Relaxed structures: Sc5Bi3S

The amount of W in Sc5Bi3S was varied, by putting it in place of one Bi atom in cells of 54, 36 and 18 atoms. In each cell the atoms and the lattice relaxed.

Sc5Bi3S (P63/mcm), relaxed in PBEsol (our DFT code):
{"group": "P6_3/mcm", "cell": {"a": 8.556, "c": 6.171}, "sites": [["Bi", "6g", 0, 0.3982, 0.75], ["S", "2b", 0, 0, 0], ["Sc", "4d", "1/3", "2/3", 0], ["Sc", "6g", 0, 0.2441, 0.25]]}

Sc5Bi3S (P63/mcm), relaxed in rMS-RPBEl (VASP):
{"group": "P6_3/mcm", "cell": {"a": 8.688, "c": 6.304}, "sites": [["Bi", "6g", 0, 0.3985, 0.75], ["S", "2b", 0, 0, 0], ["Sc", "4d", "1/3", "2/3", 0], ["Sc", "6g", 0, 0.2456, 0.25]]}

Sc5Bi3S (P63/mcm), relaxed in r2SCAN+D3(BJ)-ATM (our DFT code):
{"group": "P6_3/mcm", "cell": {"a": 8.59, "c": 6.237}, "sites": [["Bi", "6g", 0, 0.3976, 0.75], ["S", "2b", 0, 0, 0], ["Sc", "4d", "1/3", "2/3", 0], ["Sc", "6g", 0, 0.246, 0.25]]}

Sc5Bi3S (P63/mcm), relaxed in HSE06 (our DFT code):
{"group": "P6_3/mcm", "cell": {"a": 8.607, "c": 6.252}, "sites": [["Bi", "6g", 0, 0.3977, 0.75], ["S", "2b", 0, 0, 0], ["Sc", "4d", "1/3", "2/3", 0], ["Sc", "6g", 0, 0.2466, 0.25]]}

W substituting for Bi in Sc5Bi3S (P63/mcm), 5.56% W, relaxed in r2SCAN (our DFT code):
54
Lattice="8.5823 0 6.29 -4.2981 7.4783 6.2996 -4.2981 -7.4783 6.2996" pbc="T T T"
Sc -1.06 -1.827 1.587
Sc -1.06 1.827 1.587
S -0.006 0 3.149
Bi 3.48 0 4.472
Bi -1.696 -2.98 4.744
Sc 1.064 -1.809 4.732
Sc -2.098 0 4.746
Sc 1.064 1.809 4.732
Bi -1.696 2.98 4.744
Sc 4.262 -2.445 6.26
S 0.032 0 6.314
S 8.536 0 6.274
Sc 4.262 2.445 6.26
Bi 1.73 -2.938 7.845
Bi 5.132 0 7.84
Bi 1.73 2.938 7.845
Bi -2.596 -4.484 7.866
Sc -1.045 -1.827 7.859
Bi -3.429 0 7.914
Sc -1.045 1.827 7.859
Bi -2.596 4.484 7.866
Sc 2.081 0 7.975
Sc 0.085 -5.065 9.359
Sc 0.085 5.065 9.359
Sc -4.342 -2.455 9.466
Sc 4.282 -2.49 9.463
S -0.056 0 9.476
Sc -4.342 2.455 9.466
Sc 4.282 2.49 9.463
Bi -1.689 -3.002 10.944
Bi -1.689 3.002 10.944
Sc 1.041 -1.829 11.017
Bi 3.424 0 11.015
Sc 1.041 1.829 11.017
Bi 2.588 -4.497 11.066
Bi 2.588 4.497 11.066
Sc -2.134 0 11.244
Bi -5.125 0 11.255
Sc 4.262 -2.478 12.606
Sc -4.208 -2.43 12.65
S 0.065 0 12.582
Sc -4.208 2.43 12.65
Sc 4.262 2.478 12.606
Sc 2.103 0 14.115
Bi 1.623 -2.967 14.186
Sc -1.282 -1.623 14.164
Sc -6.398 0 14.159
W -3.52 0 14.151
Sc -1.282 1.623 14.164
Bi 1.623 2.967 14.186
S 0.102 0 15.733
Sc -2.111 0 17.06
Sc 1.041 -1.823 17.321
Sc 1.041 1.823 17.321

W substituting for Bi in Sc5Bi3S (P63/mcm), 5.56% W, relaxed in PBEsol (our DFT code):
54
Lattice="8.5126 0 6.1749 -4.2596 7.4137 6.1794 -4.2596 -7.4137 6.1794" pbc="T T T"
Sc -1.044 -1.808 1.56
Sc -1.044 1.808 1.56
S 0.002 0 3.088
Bi 3.444 0 4.43
Sc 1.05 -1.791 4.641
Sc 1.05 1.791 4.641
Bi -1.684 -2.958 4.655
Sc -2.067 0 4.652
Bi -1.684 2.958 4.655
Sc 4.232 -2.432 6.144
Sc 4.232 2.432 6.144
S 0.03 0 6.191
S 8.47 0 6.165
Bi -2.563 -4.445 7.72
Bi 1.716 -2.922 7.705
Sc -1.031 -1.803 7.71
Bi 5.101 0 7.688
Sc -1.031 1.803 7.71
Bi 1.716 2.922 7.705
Bi -2.563 4.445 7.72
Bi -3.399 0 7.763
Sc 2.063 0 7.791
Sc 0.084 -5.034 9.191
Sc 0.084 5.034 9.191
Sc 4.252 -2.466 9.282
Sc -4.296 -2.441 9.287
S -0.048 0 9.29
Sc -4.296 2.441 9.287
Sc 4.252 2.466 9.282
Bi -1.671 -2.978 10.743
Bi -1.671 2.978 10.743
Sc 1.035 -1.804 10.802
Bi 3.406 0 10.81
Sc 1.035 1.804 10.802
Bi 2.572 -4.453 10.852
Bi 2.572 4.453 10.852
Bi -5.081 0 11.011
Sc -2.1 0 10.985
S 0.057 0 12.344
Sc 4.236 -2.458 12.373
Sc -4.172 -2.4 12.406
Sc -4.172 2.4 12.406
Sc 4.236 2.458 12.373
Bi 1.62 -2.939 13.915
Sc -1.253 -1.616 13.897
Sc -6.357 0 13.895
W -3.488 0 13.877
Sc 2.075 0 13.865
Sc -1.253 1.616 13.897
Bi 1.62 2.939 13.915
S 0.084 0 15.441
Sc -2.085 0 16.795
Sc 1.032 -1.799 17.002
Sc 1.032 1.799 17.002

W substituting for Bi in Sc5Bi3S (P63/mcm), 5.56% W, relaxed in HSE06 (our DFT code):
54
Lattice="8.5682 0 6.2606 -4.2947 7.4599 6.2752 -4.2947 -7.4599 6.2752" pbc="T T T"
Sc -1.064 -1.831 1.585
Sc -1.064 1.831 1.585
S -0.01 0 3.137
Bi 3.472 0 4.446
Bi -1.693 -2.97 4.725
Sc 1.063 -1.807 4.718
Sc -2.112 0 4.731
Sc 1.063 1.807 4.718
Bi -1.693 2.97 4.725
Sc 4.254 -2.441 6.234
S 8.51 0 6.241
Sc 4.254 2.441 6.234
S 0.028 0 6.292
Bi -2.601 -4.47 7.835
Bi 1.724 -2.922 7.807
Sc -1.046 -1.827 7.821
Bi 5.119 0 7.81
Sc -1.046 1.827 7.821
Bi 1.724 2.922 7.807
Bi -2.601 4.47 7.835
Bi -3.419 0 7.883
Sc 2.086 0 7.952
Sc 0.086 -5.058 9.319
Sc 0.086 5.058 9.319
Sc 4.272 -2.492 9.422
Sc -4.346 -2.441 9.432
S -0.064 0 9.438
Sc -4.346 2.441 9.432
Sc 4.272 2.492 9.422
Bi -1.689 -2.998 10.889
Bi -1.689 2.998 10.889
Bi 2.581 -4.485 11.033
Sc 1.036 -1.833 10.974
Bi 3.412 0 10.961
Sc 1.036 1.833 10.974
Bi 2.581 4.485 11.033
Bi -5.128 0 11.212
Sc -2.144 0 11.217
S 0.075 0 12.528
Sc 4.248 -2.465 12.551
Sc -4.203 -2.419 12.597
Sc -4.203 2.419 12.597
Sc 4.248 2.465 12.551
Bi 1.613 -2.956 14.13
Sc -1.284 -1.619 14.105
Sc -6.398 0 14.096
W -3.52 0 14.094
Sc 2.113 0 14.061
Sc -1.284 1.619 14.105
Bi 1.613 2.956 14.13
S 0.108 0 15.666
Sc -2.117 0 16.965
Sc 1.034 -1.826 17.239
Sc 1.034 1.826 17.239

W substituting for Bi in Sc5Bi3S (P63/mcm), 8.33% W, relaxed in r2SCAN (our DFT code):
{"group": "Amm2", "cell": {"a": 12.63, "b": 14.967, "c": 8.558}, "sites": [["Bi", "2a", 0, 0, 0.5923], ["Bi", "4c", 0.2653, 0, 0.4073], ["Bi", "4d", 0, 0.1975, 0.1951], ["Bi", "4e", 0.5, 0.1975, 0.1969], ["Bi", "8f", 0.2467, 0.2002, 0.8039], ["S", "4c", 0.1259, 0, 0.9931], ["S", "4c", 0.3746, 0, 0.0144], ["Sc", "2a", 0, 0, 0.2354], ["Sc", "2b", 0.5, 0, 0.263], ["Sc", "4c", 0.2713, 0, 0.7557], ["Sc", "4d", 0, 0.1215, 0.8707], ["Sc", "4e", 0.5, 0.1081, 0.8561], ["Sc", "8f", 0.1262, 0.1642, 0.4971], ["Sc", "8f", 0.2458, 0.1205, 0.1242], ["Sc", "8f", 0.3807, 0.1605, 0.509], ["W", "2b", 0.5, 0, 0.5945]]}

W substituting for Bi in Sc5Bi3S (P63/mcm), 8.33% W, relaxed in PBEsol (our DFT code):
{"group": "Amm2", "cell": {"a": 12.375, "b": 14.836, "c": 8.49}, "sites": [["Bi", "2a", 0, 0, 0.5947], ["Bi", "4c", 0.2627, 0, 0.406], ["Bi", "4d", 0, 0.198, 0.1966], ["Bi", "4e", 0.5, 0.1975, 0.1962], ["Bi", "8f", 0.2481, 0.2005, 0.8041], ["S", "4c", 0.126, 0, 0.9943], ["S", "4c", 0.3749, 0, 0.0115], ["Sc", "2a", 0, 0, 0.2361], ["Sc", "2b", 0.5, 0, 0.26], ["Sc", "4c", 0.2655, 0, 0.7561], ["Sc", "4d", 0, 0.121, 0.8731], ["Sc", "4e", 0.5, 0.1087, 0.8563], ["Sc", "8f", 0.1262, 0.1647, 0.4986], ["Sc", "8f", 0.2475, 0.1204, 0.1232], ["Sc", "8f", 0.3802, 0.16, 0.5082], ["W", "2b", 0.5, 0, 0.593]]}

W substituting for Bi in Sc5Bi3S (P63/mcm), 8.33% W, relaxed in HSE06 (our DFT code):
{"group": "Amm2", "cell": {"a": 12.593, "b": 14.938, "c": 8.543}, "sites": [["Bi", "2a", 0, 0, 0.5907], ["Bi", "4c", 0.2653, 0, 0.4078], ["Bi", "4d", 0, 0.1971, 0.1945], ["Bi", "4e", 0.5, 0.1971, 0.1966], ["Bi", "8f", 0.2456, 0.2002, 0.8039], ["S", "4c", 0.1258, 0, 0.9916], ["S", "4c", 0.3743, 0, 0.0164], ["Sc", "2a", 0, 0, 0.2353], ["Sc", "2b", 0.5, 0, 0.2642], ["Sc", "4c", 0.2733, 0, 0.7557], ["Sc", "4d", 0, 0.1222, 0.869], ["Sc", "4e", 0.5, 0.108, 0.8563], ["Sc", "8f", 0.1261, 0.1644, 0.4965], ["Sc", "8f", 0.2444, 0.1206, 0.125], ["Sc", "8f", 0.3806, 0.1601, 0.5094], ["W", "2b", 0.5, 0, 0.5948]]}

W substituting for Bi in Sc5Bi3S (P63/mcm), 16.7% W, relaxed in r2SCAN (our DFT code):
18
Lattice="0 0 6.2925 8.4902 0 0 -4.2451 7.5073 0" pbc="T T T"
Sc 4.3 2.361 0.065
Sc 0.055 5.146 0.065
Sc 2.2 0 1.573
W 5 0 1.573
Sc 7.215 1.623 1.573
Bi 1.64 2.956 1.573
Bi 5.885 4.552 1.573
Sc 2.97 5.884 1.573
Sc 4.3 2.361 3.081
Sc 0.055 5.146 3.081
S 0.06 0 3.159
Bi 3.495 0 4.719
Sc 6.447 0 4.719
Sc 1.02 1.815 4.719
Bi -1.635 3.044 4.719
Bi 2.61 4.463 4.719
Sc 5.265 5.692 4.719
S 0.06 0 6.28

W substituting for Bi in Sc5Bi3S (P63/mcm), 16.7% W, relaxed in PBEsol (our DFT code):
18
Lattice="0 0 6.1666 8.4208 0 0 -4.2104 7.4368 0" pbc="T T T"
Sc 4.263 2.345 0.058
Sc 0.053 5.091 0.058
Sc 2.164 0 1.542
W 4.967 0 1.542
Sc 7.176 1.623 1.542
Bi 1.629 2.931 1.542
Bi 5.84 4.506 1.542
Sc 2.966 5.814 1.542
Sc 4.263 2.345 3.026
Sc 0.053 5.091 3.026
S 0.048 0 3.091
Bi 3.453 0 4.625
Sc 6.39 0 4.625
Sc 1.017 1.793 4.625
Bi -1.622 3.018 4.625
Bi 2.589 4.419 4.625
Sc -3.194 5.644 4.625
S 0.048 0 6.159

W substituting for Bi in Sc5Bi3S (P63/mcm), 16.7% W, relaxed in rMS-RPBEl (VASP):
18
Lattice="0 0 6.2933 8.5635 0 0 -4.2817 7.5503 0" pbc="T T T"
Sc 4.336 2.377 0.06
Sc 0.054 5.173 0.06
Sc 2.214 0 1.573
W 5.044 0 1.573
Sc 7.287 1.648 1.573
Bi 1.659 2.977 1.573
Bi 5.94 4.573 1.573
Sc 3.005 5.902 1.573
Sc 4.336 2.377 3.087
Sc 0.054 5.173 3.087
S 0.056 0 3.16
Bi 3.512 0 4.72
Sc 6.483 0 4.72
Sc 1.038 1.835 4.72
Bi -1.646 3.069 4.72
Bi 2.636 4.481 4.72
Sc 5.32 5.716 4.72
S 0.056 0 6.28

W substituting for Bi in Sc5Bi3S (P63/mcm), 16.7% W, relaxed in r2SCAN+D3(BJ)-ATM (our DFT code):
18
Lattice="0 0 6.2426 8.4564 0 0 -4.2282 7.4757 0" pbc="T T T"
Sc 4.28 2.359 0.061
Sc 0.052 5.117 0.061
Sc 2.189 0 1.561
W 4.982 0 1.561
Sc 7.19 1.625 1.561
Bi 1.632 2.942 1.561
Bi 5.86 4.534 1.561
Sc 2.962 5.851 1.561
S 0.059 0 3.133
Sc 4.28 2.359 3.06
Sc 0.052 5.117 3.06
Bi 3.478 0 4.682
Sc 6.419 0 4.682
Sc 1.022 1.811 4.682
Bi -1.627 3.028 4.682
Bi 2.601 4.447 4.682
Sc 5.25 5.665 4.682
S 0.059 0 6.231

W substituting for Bi in Sc5Bi3S (P63/mcm), 16.7% W, relaxed in HSE06 (our DFT code):
18
Lattice="0 0 6.2745 8.4851 0 0 -4.2426 7.5034 0" pbc="T T T"
Sc 4.296 2.351 0.065
Sc 0.053 5.152 0.065
Sc 2.212 0 1.569
W 4.992 0 1.569
Sc 7.202 1.617 1.569
Bi 1.634 2.945 1.569
Bi 5.876 4.558 1.569
Sc 2.959 5.886 1.569
Sc 4.296 2.351 3.072
Sc 0.053 5.152 3.072
S 0.069 0 3.154
Bi 3.504 0 4.706
Sc 6.443 0 4.706
Sc 1.013 1.818 4.706
Bi -1.629 3.046 4.706
Bi 2.614 4.458 4.706
Sc 5.255 5.685 4.706
S 0.069 0 6.258
